Relaxed structures from a DFT study of these cases:
- HfCl4 adsorbed on a full inhibitor layer of acetylacetone (enol) (bound by Hacac + OH* → C5H7O2* + H2O; 4.1 per nm²) on amorphous MoO3 with 4.1 OH per nm² (a model of molybdenum's native oxide)
- the reaction [C5H7O2]* + HfCl4 → Cl* + [C5H7O2]HfCl3* at a full inhibitor layer of acetylacetone (enol) (bound by Hacac + OH* → C5H7O2* + H2O; 4.1 per nm²) on amorphous MoO3 with 4.1 OH per nm² (a model of molybdenum's native oxide)
- HfCl4 adsorbed on a full inhibitor layer of acetylacetone (enol) (bound by Hacac + OH* → C5H7O2* + H2O; 4.1 per nm²), less one molecule per cell, on amorphous MoO3 with 4.1 OH per nm² (a model of molybdenum's native oxide)
- the reaction O-H* + HfCl4 → O-HfCl3* + HCl at a full inhibitor layer of acetylacetone (enol) (bound by Hacac + OH* → C5H7O2* + H2O; 4.1 per nm²), less one molecule per cell, on amorphous MoO3 with 4.1 OH per nm² (a model of molybdenum's native oxide)
- the reaction [C5H7O2]* + HfCl4 → Cl* + [C5H7O2]HfCl3* at a full inhibitor layer of acetylacetone (enol) (bound by Hacac + OH* → C5H7O2* + H2O; 4.1 per nm²), less one molecule per cell, on amorphous MoO3 with 4.1 OH per nm² (a model of molybdenum's native oxide)

They can include metastable forms and reference structures, such as a clean host or a free molecule. Learned potentials proposed many of the starting structures, and made any amorphous part.

A slab (C30Cl4H42HfMo24O81), relaxed in r2SCAN+rVV10 with the first 43 atoms held:
182
Lattice="13 0 0 -6.5 11.2583 0 0 0 32.5" pbc="T T F"
O -2.151 4.494 6
O -0.95 9.185 7.229
O 8.567 1.091 7.396
Mo -2.117 4.834 7.626
O -1.539 6.527 7.747
O 6.435 5.624 7.984
O 9.152 5.327 8.115
O -0.499 4.087 8.322
O 10.257 3.019 8.43
O 5.813 8.746 8.506
O 2.169 2.164 8.592
O 3.189 4.625 8.637
Mo -1.074 8.255 8.609
O 0.763 7.199 8.722
Mo 8.963 1.84 8.828
O 2.924 8.847 8.979
O 7.749 3.328 9.081
Mo 7.602 5.463 9.164
O -2.623 8.65 9.317
O 4.824 2.537 9.488
Mo 2.947 3.269 9.6
O 0.022 9.267 9.84
O 9.829 0.616 9.915
O -0.38 1.605 9.937
O 7.693 7.056 9.885
Mo 1.635 8.255 9.87
Mo -0.291 3.282 9.985
O -5.095 9.765 10.029
O 7.378 1.193 10.089
Mo 6.277 8.704 10.109
O -2.503 11.09 10.23
Mo 6.331 2.698 10.397
O 1.331 3.843 10.587
O 6.424 4.612 10.554
O -1.199 6.78 10.633
O 5.244 7.024 10.683
O 5.21 9.742 10.908
Mo -3.538 9.984 10.949
O 9.081 5.018 10.977
O -1.529 3.874 11.064
O 2.178 7.141 11.236
O 3.85 4.557 11.278
O 2.118 9.838 11.312
O 3.035 2.112 11.45
Mo 9.007 0.252 11.643
O 9.163 2.424 11.615
Mo 4.909 5.769 11.913
O 5.957 2.453 12.049
O -2.689 8.621 12.022
Mo 9.708 4.015 12.227
Mo -1.529 7.188 12.266
O 7.375 8.314 12.335
O -4.134 10.914 12.359
O 10.283 0.195 12.729
O 7.511 0.564 12.842
O 0.704 2.067 12.796
O 0.084 7.697 12.807
O -2.13 5.647 12.902
Mo 2.603 1.636 13.04
O 6.154 5.22 13.033
O 3.902 6.684 13.113
Mo 2.008 7.108 13.222
O 4.441 0.804 13.504
O 11.183 2.992 13.515
O 8.609 4.181 13.571
Mo 6.16 1.185 13.934
O 1.496 5.667 13.938
O 3.032 2.91 14.055
Mo 7.391 8.162 14.065
Mo -0.419 2.283 14.272
O 2.142 8.33 14.388
O 6.415 2.843 14.617
O 7.853 6.513 14.595
O 5.814 8.416 14.584
O -1.961 7.591 14.673
O 1.243 0.78 14.764
Mo 7.037 4.704 14.953
O -4.46 9.395 14.977
O 0.268 3.479 15.208
O 6.411 0.221 15.293
O 11.672 1.167 15.584
O 5.622 5.271 15.708
Mo -4.553 10.934 16.003
O 3.503 0.291 16.118
O -2.044 5.251 16.08
H 2.436 5.787 16.181
O 8.061 4.393 16.268
Mo -1.8 6.909 16.255
O 0.17 6.685 16.359
O 6.447 10.21 16.507
H 3.274 7.306 16.576
H 6.487 2.122 16.921
C 2.466 6.633 16.863
C 1.154 7.351 16.864
O 3.762 10.42 16.865
Mo 11.671 0.046 17.023
O -3.603 7.333 16.975
O -1.289 8.875 17.06
O 1.045 1.169 17.276
H 6.84 6.464 17.319
H 5.842 3.683 17.441
C 1.028 8.614 17.409
C -0.179 9.323 17.47
H 7.052 8.194 17.557
H 1.929 9.123 17.714
H -1.033 11.245 17.729
C 6.095 2.671 17.772
H 0.78 3.551 17.916
H 2.665 6.262 17.875
O -4.297 10.166 17.87
H 0.748 11.209 17.881
C 7.278 7.215 17.982
H 5.175 2.209 18.135
C 8.753 7.033 18.06
H 4.78 8.501 18.071
C -0.181 10.682 18.099
O 10.954 1.483 18.27
C 1.625 1.642 18.323
O -1.43 6.649 18.451
O 8.332 2.557 18.553
C 1.152 2.981 18.768
C -3.756 10.804 18.844
C 7.085 2.76 18.868
C 2.592 0.919 19.03
H 6.824 7.124 18.968
O 5.798 10.726 19.048
C 4.485 8.717 19.096
H 3.476 9.136 19.053
C -3.649 6.63 19.232
H -2.369 9.276 19.234
H -0.261 10.58 19.187
H 1.939 3.518 19.294
O 10.701 3.943 19.265
C -2.247 6.541 19.394
Mo 10.039 2.424 19.483
H 0.333 2.846 19.483
H 4.451 7.795 19.671
C 5.394 9.733 19.724
C -3.013 9.949 19.802
H 3.077 1.391 19.873
O 9.113 0.524 20.149
H 8.722 6.468 20.097
C 6.681 3.08 20.153
H 5.624 3.207 20.336
H -3.723 9.326 20.352
H -2.425 10.535 20.505
H 1.551 9.541 20.621
H -0.691 5.96 20.733
C -1.693 6.382 20.78
O 11.107 2.022 21.093
O 8.841 3.17 21.066
C 5.647 9.528 21.107
C 7.581 3.308 21.194
C 9.033 0.047 21.312
H -1.645 7.367 21.257
H -2.34 5.751 21.391
H 5.044 8.727 21.515
C 1.62 10.142 21.528
H 0.617 10.531 21.743
O -5.661 11.042 21.862
Cl 1.865 2.683 22.146
C 6.415 10.155 22.073
C 10.749 1.529 22.248
C 9.757 0.588 22.403
Cl 4.758 1.003 22.399
H 1.926 9.53 22.375
C 7.109 3.755 22.537
H 6.031 3.886 22.572
H 7.615 4.686 22.803
Hf 2.47 0.481 22.906
H -0.423 2.057 23.202
Cl -3.384 9.432 23.22
H 7.4 3.007 23.279
H 9.577 0.192 23.393
C 11.505 2.078 23.403
H -1.761 3.135 23.503
C 6.175 9.77 23.503
H 5.306 9.128 23.617
H 7.058 9.265 23.901
H 6.038 10.675 24.099
H 11.274 1.561 24.331
Cl 1.947 0.884 25.135

A slab (C30Cl4H42HfMo24O81), relaxed in r2SCAN+rVV10 with the first 43 atoms held:
182
Lattice="13 0 0 -6.5 11.2583 0 0 0 32.5" pbc="T T F"
O -2.151 4.494 6
O -0.95 9.185 7.229
O 8.567 1.091 7.396
Mo -2.117 4.834 7.626
O -1.539 6.527 7.747
O 6.435 5.624 7.984
O 9.152 5.327 8.115
O -0.499 4.087 8.322
O 10.257 3.019 8.43
O 5.813 8.746 8.506
O 2.169 2.164 8.592
O 3.189 4.625 8.637
Mo -1.074 8.255 8.609
O 0.763 7.199 8.722
Mo 8.963 1.84 8.828
O 2.924 8.847 8.979
O 7.749 3.328 9.081
Mo 7.602 5.463 9.164
O -2.623 8.65 9.317
O 4.824 2.537 9.488
Mo 2.947 3.269 9.6
O 0.022 9.267 9.84
O 9.829 0.616 9.915
O -0.38 1.605 9.937
O 7.693 7.056 9.885
Mo 1.635 8.255 9.87
Mo -0.291 3.282 9.985
O -5.095 9.765 10.029
O 7.378 1.193 10.089
Mo 6.277 8.704 10.109
O -2.503 11.09 10.23
Mo 6.331 2.698 10.397
O 1.331 3.843 10.587
O 6.424 4.612 10.554
O -1.199 6.78 10.633
O 5.244 7.024 10.683
O 5.21 9.742 10.908
Mo -3.538 9.984 10.949
O 9.081 5.018 10.977
O -1.529 3.874 11.064
O 2.178 7.141 11.236
O 3.85 4.557 11.278
O 2.118 9.838 11.312
O 3.036 2.115 11.452
Mo 9.005 0.253 11.643
O 9.164 2.424 11.608
Mo 4.909 5.769 11.913
O -2.692 8.62 12.022
O 5.96 2.456 12.05
Mo 9.708 4.012 12.224
Mo -1.529 7.188 12.266
O 7.361 8.315 12.336
O -4.135 10.914 12.361
O 10.279 0.198 12.73
O 7.51 0.566 12.84
O 0.7 2.068 12.794
O 0.084 7.699 12.806
O -2.131 5.648 12.902
Mo 2.594 1.631 13.037
O 6.151 5.218 13.036
O 3.902 6.688 13.111
Mo 2.01 7.121 13.221
O 4.442 0.803 13.501
O 11.182 2.994 13.515
O 8.607 4.174 13.566
Mo 6.157 1.183 13.935
O 1.502 5.687 13.953
O 3.023 2.894 14.067
Mo 7.379 8.153 14.065
Mo -0.419 2.291 14.276
O 2.149 8.356 14.374
O 6.414 2.84 14.627
O 7.859 6.508 14.586
O 5.803 8.393 14.593
O -1.959 7.592 14.675
O 1.215 0.773 14.757
Mo 7.042 4.698 14.952
O -4.48 9.388 14.982
O 0.28 3.496 15.192
O 6.41 0.213 15.289
O 11.674 1.21 15.62
O 5.636 5.27 15.72
Mo -4.582 10.93 15.999
O 3.476 0.287 16.112
O -2.013 5.245 16.073
H 2.463 5.869 16.167
O 8.083 4.393 16.254
Mo -1.791 6.905 16.255
O 0.182 6.719 16.36
O 6.417 10.218 16.506
H 3.276 7.398 16.573
C 2.478 6.712 16.855
C 1.155 7.408 16.856
O 3.742 10.502 16.921
H 6.608 2.192 16.97
O -3.594 7.304 16.981
Mo 11.68 0.084 17.056
O -1.32 8.878 17.073
O 1.037 1.17 17.276
H 6.853 6.457 17.305
C 1.008 8.674 17.39
H 5.972 3.743 17.52
C -0.215 9.356 17.464
H 7.075 8.174 17.611
H 5.433 0.026 17.659
H 1.475 3.676 17.742
H 1.901 9.207 17.678
C 6.207 2.72 17.83
H 2.679 6.338 17.865
O -4.323 10.158 17.867
H 0.701 11.236 17.928
C 7.295 7.177 17.998
H 4.811 8.496 17.966
C 8.769 6.992 18.068
C -0.244 10.717 18.086
H 5.276 2.258 18.163
O 11.042 1.519 18.347
C 1.664 1.658 18.295
O -1.409 6.637 18.449
O 8.434 2.61 18.641
C 1.313 3.061 18.632
C -3.785 10.789 18.845
C 7.178 2.768 18.946
H 0.244 3.129 18.852
C 2.592 0.911 19.021
H 6.841 7.053 18.98
C 4.511 8.655 19
H 3.496 9.061 18.975
O 5.797 10.68 19.063
C -3.624 6.592 19.237
H -2.414 9.253 19.248
H -0.401 10.621 19.165
C -2.22 6.54 19.399
H 1.88 3.435 19.48
O -2.197 3.906 19.515
H 4.488 7.703 19.525
Mo 10.113 2.384 19.608
C 5.408 9.646 19.681
C -3.064 9.925 19.811
H 3.094 1.377 19.858
O 9.117 0.462 20.1
H 8.751 6.432 20.105
C 6.745 3.011 20.238
H -3.786 9.299 20.342
H 5.684 3.121 20.406
H 1.449 9.503 20.361
H -2.485 10.502 20.528
H -0.659 6.023 20.758
C -1.657 6.457 20.787
C 5.672 9.365 21.049
O 11.11 1.836 21.209
O 8.883 3.048 21.202
H -1.593 7.47 21.2
C 2.494 11.157 21.22
C 7.622 3.19 21.308
C 1.554 9.999 21.325
H -2.302 5.874 21.444
H 5.089 8.531 21.416
H 0.568 10.386 21.612
O -5.672 10.883 21.86
C 6.435 9.958 22.039
H 1.864 9.292 22.093
Cl 1.697 2.558 22.153
C 10.705 1.271 22.316
C 9.694 0.341 22.37
Cl 4.679 1.009 22.383
C 7.124 3.582 22.659
H 6.05 3.745 22.671
Hf 2.418 0.392 22.906
H 7.652 4.48 22.987
Cl -3.323 9.374 23.222
H 2.975 11.135 23.322
H -0.499 1.741 23.358
H 7.369 2.787 23.368
C 6.231 9.49 23.449
C 11.425 1.731 23.531
H 5.371 8.832 23.544
H 11.141 2.774 23.708
H 7.129 8.972 23.795
H 6.102 10.355 24.102
H 11.175 1.139 24.407
Cl 1.879 0.757 25.14

A slab (C30H42Mo24O81), relaxed in r2SCAN+rVV10 with the first 43 atoms held:
177
Lattice="13 0 0 -6.5 11.2583 0 0 0 32.5" pbc="T T F"
O -2.151 4.494 6
O -0.95 9.185 7.229
O 8.567 1.091 7.396
Mo -2.117 4.834 7.626
O -1.539 6.527 7.747
O 6.435 5.624 7.984
O 9.152 5.327 8.115
O -0.499 4.087 8.322
O 10.257 3.019 8.43
O 5.813 8.746 8.506
O 2.169 2.164 8.592
O 3.189 4.625 8.637
Mo -1.074 8.255 8.609
O 0.763 7.199 8.722
Mo 8.963 1.84 8.828
O 2.924 8.847 8.979
O 7.749 3.328 9.081
Mo 7.602 5.463 9.164
O -2.623 8.65 9.317
O 4.824 2.537 9.488
Mo 2.947 3.269 9.6
O 0.022 9.267 9.84
O 9.829 0.616 9.915
O -0.38 1.605 9.937
O 7.693 7.056 9.885
Mo 1.635 8.255 9.87
Mo -0.291 3.282 9.985
O -5.095 9.765 10.029
O 7.378 1.193 10.089
Mo 6.277 8.704 10.109
O -2.503 11.09 10.23
Mo 6.331 2.698 10.397
O 1.331 3.843 10.587
O 6.424 4.612 10.554
O -1.199 6.78 10.633
O 5.244 7.024 10.683
O 5.21 9.742 10.908
Mo -3.538 9.984 10.949
O 9.081 5.018 10.977
O -1.529 3.874 11.064
O 2.178 7.141 11.236
O 3.85 4.557 11.278
O 2.118 9.838 11.312
O 3.032 2.099 11.446
Mo 9.005 0.253 11.641
O 9.157 2.427 11.626
Mo 4.909 5.768 11.913
O 5.954 2.444 12.047
O -2.681 8.625 12.024
Mo 9.703 4.02 12.235
Mo -1.525 7.195 12.263
O 7.402 8.326 12.375
O -4.125 10.91 12.356
O 10.283 0.195 12.722
O 0.711 2.039 12.801
O 0.093 7.699 12.8
O 7.511 0.562 12.853
O -2.141 5.662 12.902
O 6.154 5.219 13.036
Mo 2.627 1.645 13.052
O 3.903 6.684 13.114
Mo 2.005 7.1 13.219
O 4.438 0.809 13.532
O 11.182 3.016 13.511
O 8.604 4.191 13.58
Mo 6.166 1.193 13.942
O 1.494 5.653 13.924
O 3.049 2.957 14.021
Mo 7.417 8.173 14.103
Mo -0.433 2.262 14.246
O 2.135 8.318 14.391
O 6.396 2.86 14.603
O 7.854 6.509 14.625
O 5.838 8.434 14.613
O -1.922 7.624 14.662
O 1.386 0.767 14.763
Mo 7.02 4.719 14.964
O -4.432 9.373 15.053
O 0.259 3.409 15.244
O 6.421 0.249 15.317
O 11.698 1.021 15.416
O 5.603 5.297 15.704
O -1.978 5.195 15.865
H 2.506 5.846 16.147
Mo -4.492 10.946 16.053
O 3.592 0.223 16.197
Mo -1.744 6.83 16.188
O 8.005 4.343 16.297
O 0.218 6.681 16.3
H 3.289 7.392 16.549
O 6.51 10.217 16.53
O 3.791 10.144 16.585
H 5.925 1.965 16.837
C 2.509 6.687 16.837
O -3.553 7.191 16.943
C 1.173 7.358 16.851
Mo 5.074 11.167 16.888
O 1.127 1.241 17.221
H 5.214 3.563 17.2
O -1.343 8.764 17.156
C 0.993 8.588 17.45
H 7.134 8.175 17.474
C 5.632 2.648 17.627
H 6.934 6.424 17.558
C -0.244 9.246 17.553
O 10.566 1.467 17.812
H 0.956 3.696 17.794
H 2.73 6.317 17.845
H 1.872 9.119 17.78
H -1.193 11.106 17.944
H 0.589 11.18 17.931
O -4.281 10.238 17.99
C 8.865 7.098 18.086
C 7.39 7.287 18.055
H 4.849 8.347 18.133
H 4.845 2.177 18.225
C -0.277 10.587 18.218
C 1.633 1.738 18.288
O 7.857 2.272 18.335
O -1.362 6.379 18.344
O 9.987 4.032 18.423
C 6.781 2.979 18.499
C 1.111 3.077 18.68
O 5.456 10.881 18.875
Mo 9.696 2.484 18.972
H 3.481 9.044 18.966
C -3.837 10.916 18.983
C 2.541 1.041 19.088
H 6.987 7.382 19.062
C 4.505 8.691 19.11
H 0.137 2.931 19.159
C -2.122 6.462 19.338
C -3.479 6.824 19.273
H -0.24 10.454 19.306
H 1.77 3.57 19.394
C 6.662 3.927 19.508
H 5.745 4.497 19.55
C 5.347 9.818 19.619
H -2.477 9.457 19.688
H 4.496 7.85 19.802
H 2.89 1.514 19.994
O 9.182 0.675 20.09
C -3.245 10.116 20.093
H 8.936 6.823 20.182
O 11.089 2.557 20.39
H -4.025 9.473 20.508
O 8.648 3.349 20.641
C 7.568 4.017 20.566
H -1.236 5.036 20.617
C -1.517 6.091 20.663
H -0.603 6.668 20.816
C 5.937 9.703 20.861
H -2.843 10.754 20.878
H 2.357 9.562 21.042
O 0.491 0.552 21.159
C 9.488 0.321 21.262
H 5.775 8.76 21.37
H -2.2 6.245 21.498
C 11.173 2.072 21.591
H 6.402 5.529 21.574
C 6.744 10.671 21.552
C 7.252 4.874 21.755
C 2.308 10.354 21.791
H 0.078 2.944 21.908
H 1.25 10.581 21.945
H 8.13 5.465 22.018
C 10.406 1.026 22.062
C -0.844 2.776 22.463
H 7.03 4.229 22.609
H -1.265 3.748 22.74
H 2.742 10.008 22.727
H -5.299 9.206 22.855
C -5.712 10.216 22.9
H 10.593 0.675 23.067
H -4.951 10.914 23.242
H -0.625 2.206 23.363
H 6.474 10.195 23.632

A slab (C30H42Mo24O81), relaxed in r2SCAN+rVV10 with the first 43 atoms held:
177
Lattice="13 0 0 -6.5 11.2583 0 0 0 32.5" pbc="T T F"
O -2.151 4.494 6
O -0.95 9.185 7.229
O 8.567 1.091 7.396
Mo -2.117 4.834 7.626
O -1.539 6.527 7.747
O 6.435 5.624 7.984
O 9.152 5.327 8.115
O -0.499 4.087 8.322
O 10.257 3.019 8.43
O 5.813 8.746 8.506
O 2.169 2.164 8.592
O 3.189 4.625 8.637
Mo -1.074 8.255 8.609
O 0.763 7.199 8.722
Mo 8.963 1.84 8.828
O 2.924 8.847 8.979
O 7.749 3.328 9.081
Mo 7.602 5.463 9.164
O -2.623 8.65 9.317
O 4.824 2.537 9.488
Mo 2.947 3.269 9.6
O 0.022 9.267 9.84
O 9.829 0.616 9.915
O -0.38 1.605 9.937
O 7.693 7.056 9.885
Mo 1.635 8.255 9.87
Mo -0.291 3.282 9.985
O -5.095 9.765 10.029
O 7.378 1.193 10.089
Mo 6.277 8.704 10.109
O -2.503 11.09 10.23
Mo 6.331 2.698 10.397
O 1.331 3.843 10.587
O 6.424 4.612 10.554
O -1.199 6.78 10.633
O 5.244 7.024 10.683
O 5.21 9.742 10.908
Mo -3.538 9.984 10.949
O 9.081 5.018 10.977
O -1.529 3.874 11.064
O 2.178 7.141 11.236
O 3.85 4.557 11.278
O 2.118 9.838 11.312
O 3.031 2.097 11.444
Mo 9.005 0.253 11.641
O 9.159 2.428 11.625
Mo 4.909 5.768 11.913
O 5.954 2.445 12.047
O -2.681 8.624 12.027
Mo 9.704 4.021 12.235
Mo -1.524 7.195 12.263
O 7.402 8.325 12.372
O -4.124 10.91 12.355
O 10.283 0.196 12.722
O 0.712 2.038 12.803
O 0.094 7.702 12.798
O 7.511 0.564 12.85
O -2.141 5.663 12.904
O 6.153 5.218 13.036
Mo 2.63 1.649 13.053
O 3.902 6.683 13.115
Mo 2.005 7.101 13.219
O 4.438 0.81 13.533
O 11.182 3.013 13.514
O 8.604 4.192 13.58
Mo 6.167 1.194 13.941
O 1.49 5.656 13.925
O 3.053 2.966 14.013
Mo 7.42 8.174 14.1
Mo -0.432 2.261 14.249
O 2.135 8.32 14.39
O 6.395 2.86 14.603
O 7.853 6.509 14.623
O 5.843 8.441 14.613
O -1.912 7.621 14.67
O 1.405 0.769 14.763
Mo 7.019 4.719 14.964
O -4.423 9.373 15.044
O 0.26 3.409 15.246
O 6.425 0.25 15.315
O 11.709 1.016 15.421
O 5.602 5.297 15.703
O -1.988 5.197 15.881
Mo -4.472 10.943 16.049
H 2.498 5.823 16.143
O 3.615 0.212 16.189
Mo -1.753 6.832 16.199
O 8.002 4.341 16.298
O 0.21 6.657 16.326
H 3.289 7.367 16.538
O 6.531 10.221 16.531
O 3.812 10.125 16.578
H 5.954 2.001 16.846
C 2.508 6.666 16.831
C 1.174 7.342 16.849
O -3.563 7.205 16.937
Mo 5.087 11.156 16.89
O 1.165 1.242 17.223
H 5.219 3.58 17.247
O -1.333 8.756 17.173
H 7.115 8.191 17.444
C 1.007 8.585 17.425
H 6.907 6.442 17.521
C -0.227 9.242 17.545
C 5.66 2.666 17.652
H 1.893 9.119 17.73
O 10.573 1.449 17.815
H 1.07 3.709 17.781
H 2.73 6.297 17.839
H -1.167 11.107 17.936
H 0.613 11.176 17.902
C 7.363 7.301 18.023
O -4.259 10.23 17.984
C 8.837 7.106 18.073
H 4.792 8.337 18.159
C -0.251 10.587 18.204
C 1.684 1.735 18.284
H 4.891 2.167 18.251
O 7.879 2.27 18.365
O 10.004 4.026 18.397
O -1.388 6.377 18.375
C 6.815 3 18.516
C 1.187 3.086 18.669
O 5.465 10.861 18.876
Mo 9.724 2.486 18.972
H 6.95 7.394 19.027
H 3.447 9.075 18.996
C -3.802 10.903 18.974
C 2.588 1.029 19.081
H 0.196 2.97 19.121
C 4.462 8.697 19.135
C -3.527 6.819 19.262
H -0.201 10.461 19.291
H 1.843 3.561 19.399
C -2.169 6.455 19.351
C 6.716 3.97 19.504
H 5.809 4.557 19.537
C 5.337 9.807 19.628
H -2.44 9.438 19.662
H 4.438 7.863 19.835
H 2.948 1.499 19.985
O 9.219 0.711 20.14
C -3.204 10.097 20.078
H 8.878 6.814 20.166
O 11.145 2.581 20.363
H -3.981 9.454 20.497
O 8.703 3.396 20.641
C 7.63 4.074 20.555
H -0.563 5.878 20.641
C -1.631 6.076 20.705
C 5.938 9.683 20.864
H -2.792 10.732 20.86
H -2.146 5.173 21.043
O 0.545 0.507 21.143
H 2.424 9.609 21.155
C 9.551 0.374 21.311
H -1.826 6.866 21.435
H 5.756 8.748 21.381
H 6.601 5.734 21.466
C 6.779 10.632 21.541
C 11.268 2.106 21.563
C 7.317 4.957 21.727
H 0.196 2.95 21.793
C 2.369 10.425 21.877
H 1.309 10.655 22.016
C 10.501 1.078 22.073
H 8.236 5.402 22.108
C -0.702 2.799 22.388
H 6.89 4.348 22.529
H -1.092 3.779 22.68
H 7.677 9.132 22.85
H 2.799 10.11 22.825
C -5.668 10.168 22.882
H 10.716 0.736 23.075
H -4.854 10.823 23.187
H -0.453 2.228 23.28
H 6.54 10.219 23.636

A slab (C30Cl4H42HfMo24O81), relaxed in r2SCAN+rVV10 with the first 43 atoms held:
182
Lattice="13 0 0 -6.5 11.2583 0 0 0 32.5" pbc="T T F"
O -2.151 4.494 6
O -0.95 9.185 7.229
O 8.567 1.091 7.396
Mo -2.117 4.834 7.626
O -1.539 6.527 7.747
O 6.435 5.624 7.984
O 9.152 5.327 8.115
O -0.499 4.087 8.322
O 10.257 3.019 8.43
O 5.813 8.746 8.506
O 2.169 2.164 8.592
O 3.189 4.625 8.637
Mo -1.074 8.255 8.609
O 0.763 7.199 8.722
Mo 8.963 1.84 8.828
O 2.924 8.847 8.979
O 7.749 3.328 9.081
Mo 7.602 5.463 9.164
O -2.623 8.65 9.317
O 4.824 2.537 9.488
Mo 2.947 3.269 9.6
O 0.022 9.267 9.84
O 9.829 0.616 9.915
O -0.38 1.605 9.937
O 7.693 7.056 9.885
Mo 1.635 8.255 9.87
Mo -0.291 3.282 9.985
O -5.095 9.765 10.029
O 7.378 1.193 10.089
Mo 6.277 8.704 10.109
O -2.503 11.09 10.23
Mo 6.331 2.698 10.397
O 1.331 3.843 10.587
O 6.424 4.612 10.554
O -1.199 6.78 10.633
O 5.244 7.024 10.683
O 5.21 9.742 10.908
Mo -3.538 9.984 10.949
O 9.081 5.018 10.977
O -1.529 3.874 11.064
O 2.178 7.141 11.236
O 3.85 4.557 11.278
O 2.118 9.838 11.312
O 3.01 2.098 11.437
Mo 9.002 0.255 11.644
O 9.17 2.425 11.628
Mo 4.9 5.775 11.909
O 5.947 2.456 12.049
O -2.67 8.623 12.026
Mo 9.711 4.022 12.233
Mo -1.523 7.188 12.268
O 7.449 8.353 12.288
O -4.126 10.916 12.352
O 10.266 0.194 12.741
O 7.499 0.572 12.842
O 0.696 2.032 12.849
O 0.093 7.702 12.803
O -2.119 5.637 12.897
Mo 2.594 1.659 13.047
O 6.164 5.223 13.015
O 3.907 6.688 13.114
Mo 2.003 7.118 13.223
O 4.429 0.813 13.513
O 11.179 2.958 13.595
O 8.607 4.194 13.57
Mo 6.142 1.213 13.918
O 1.509 5.676 13.947
O 3.059 2.964 14.007
Mo 7.45 8.25 14.022
Mo -0.414 2.258 14.348
O 2.154 8.342 14.386
O 7.81 6.578 14.55
O 5.868 8.564 14.488
O 6.398 2.884 14.602
O -1.946 7.565 14.663
O 1.422 0.781 14.8
Mo 6.985 4.779 14.91
O -4.325 9.405 14.954
O 6.402 0.267 15.292
O 0.286 3.466 15.261
H 8.303 2.013 15.584
O 11.824 1.093 15.661
O 5.579 5.325 15.689
Mo -4.394 10.92 16.032
O -1.992 5.225 16.087
O 3.662 0.273 16.191
O 8.06 4.528 16.204
H 2.472 5.808 16.201
Mo -1.766 6.889 16.248
O 0.208 6.709 16.325
C 8.828 1.799 16.508
H 9.823 2.235 16.457
O 6.623 10.114 16.471
H 8.908 0.71 16.594
H 3.294 7.345 16.564
H 6.204 2.201 16.721
C 2.497 6.667 16.869
C 1.176 7.368 16.866
O 3.953 10.318 16.947
O -3.564 7.282 16.983
O -1.284 8.868 17.052
Mo 5.386 11.168 17.119
O 1.147 1.106 17.292
H 4.16 3.075 17.387
H 6.909 6.372 17.37
C 1.027 8.61 17.453
C -0.192 9.3 17.519
C 6.7 2.504 17.629
H 7.094 8.105 17.614
C 8.087 2.346 17.66
H 5.515 -0.001 17.789
H 1.915 9.101 17.822
H 4.637 4.695 17.88
H 2.705 6.325 17.889
O -4.167 10.133 17.921
H 1.746 3.662 17.985
C 7.34 7.126 18.032
C 8.818 6.97 18.082
C 4.576 3.651 18.213
H 4.815 8.236 18.176
C -0.227 10.615 18.233
H 0.747 11.101 18.211
O 11.264 1.542 18.313
C 1.69 1.597 18.366
O -1.352 6.658 18.423
H 0.2 3.101 18.524
C 5.949 3.208 18.541
O 8.753 2.724 18.703
C 1.267 2.982 18.698
H 6.906 7.029 19.026
O 5.83 10.594 18.992
C -3.765 10.757 18.965
C 2.58 0.876 19.145
H 3.939 3.611 19.095
H 3.567 9.032 19.105
C -3.554 6.589 19.246
C 4.549 8.559 19.183
H -0.484 10.448 19.285
O -1.863 3.978 19.426
C -2.148 6.562 19.387
Mo 10.461 2.453 19.579
H -2.365 9.309 19.58
H 1.53 3.264 19.716
O 6.432 3.591 19.695
C 5.539 9.543 19.723
H 4.468 7.69 19.833
C -3.165 9.903 20.025
H 2.941 1.318 20.062
H 8.836 6.419 20.123
O 9.466 0.669 20.29
H -3.922 9.194 20.369
H -0.559 6.079 20.725
H 1.587 9.91 20.658
C -1.561 6.503 20.766
H -2.804 10.493 20.864
C 6.094 9.322 20.958
O 11.546 2.057 21.158
H -1.49 7.523 21.159
O 0.803 0.064 21.343
C 9.57 0.014 21.368
H -2.192 5.926 21.441
H 5.834 8.383 21.433
C 2.216 10.058 21.533
Hf 6.47 3.612 21.641
Cl 9.006 3.593 21.581
H 2.85 9.182 21.688
C 6.992 10.186 21.692
Cl 4.09 3.617 21.801
C 11.407 1.365 22.255
C 10.462 0.378 22.399
H 1.591 10.171 22.421
Cl 6.674 5.74 22.642
Cl 6.604 1.516 22.719
H -4.971 8.649 22.801
H 0.349 1.818 22.956
C -5.466 9.606 22.983
C -0.667 1.767 23.345
H 3.931 11.08 23.325
H -4.771 10.306 23.441
H -0.956 2.767 23.685
H 6.713 9.395 23.675
H 12.287 1.078 24.185
